Relaxed point defects in Ca2VO4Cl (Pbcm)

Each is one defect in a periodic cell, named by the atoms that it adds and removes. Nearby atoms may have rearranged, and its site needn't be the most stable one. Unless it was free, the lattice is the bulk crystal's, which may come from another functional.

F in place of one O atom (Ca16Cl8FO31V8, charge -1), loosely relaxed in r2SCAN:
64
Lattice="6.2895 -7.1295 0 -6.2895 -7.1295 0 0 0 -11.0359" pbc="T T T"
Ca 0.732 -12.478 -10.976
V -2.401 -5.273 -11.029
Ca -0.739 -1.79 -11.03
O -1.376 -6.623 -10.657
O 1.346 -3.132 -10.738
O 5.021 -6.657 -10.61
F 1.117 -10.169 -10.428
O 3.46 -8.971 -9.664
O -2.9 -8.805 -9.665
O 2.866 -5.281 -9.673
O -3.475 -5.201 -9.648
Ca 2.278 -10.498 -8.252
Ca 4.012 -7.008 -8.342
Ca -2.288 -6.904 -8.31
Cl -0.147 -4.863 -8.277
Ca 2.269 -3.396 -8.298
Cl 0.173 -1.327 -8.258
Cl -0.153 -12.016 -8.213
Cl 0.128 -8.394 -8.245
O -2.889 -8.784 -6.903
O 3.405 -8.79 -6.882
O 2.894 -5.254 -6.919
O -3.391 -5.228 -6.872
O 1.332 -10.236 -5.839
O -1.332 -6.668 -5.808
O 4.964 -6.687 -5.806
O 1.345 -3.112 -5.848
Ca 0.744 -12.47 -5.494
V -3.914 -8.911 -5.528
Ca -0.747 -8.914 -5.526
V 2.368 -8.912 -5.514
Ca 0.746 -5.352 -5.53
V 3.92 -5.36 -5.54
V -2.365 -5.341 -5.494
Ca -0.735 -1.785 -5.517
O -1.336 -11.16 -5.234
O -4.947 -7.581 -5.214
O 1.328 -7.588 -5.204
O -1.322 -4.013 -5.216
O -2.887 -9.035 -4.152
O 2.886 -5.46 -4.165
O 3.395 -9.043 -4.144
O -3.396 -5.45 -4.119
Cl 0.127 -9.471 -2.814
Ca 2.25 -7.313 -2.75
Cl -0.175 -5.838 -2.813
Cl 0.224 -2.271 -2.801
Cl -0.155 -12.984 -2.749
Ca -2.287 -10.914 -2.745
Ca -4.016 -7.302 -2.744
Ca -2.248 -3.69 -2.7
O -2.885 -9.016 -1.381
O 3.589 -8.801 -1.41
O 2.865 -5.464 -1.387
O -3.453 -5.391 -1.354
O 1.205 -7.706 -0.508
O -1.271 -4.031 -0.434
O -1.338 -11.18 -0.336
O -4.958 -7.591 -0.31
V 2.472 -8.864 -0.077
V -3.925 -8.924 -0.006
Ca -0.785 -8.865 -0.032
Ca 0.735 -5.43 -0.047
V 3.915 -5.392 0
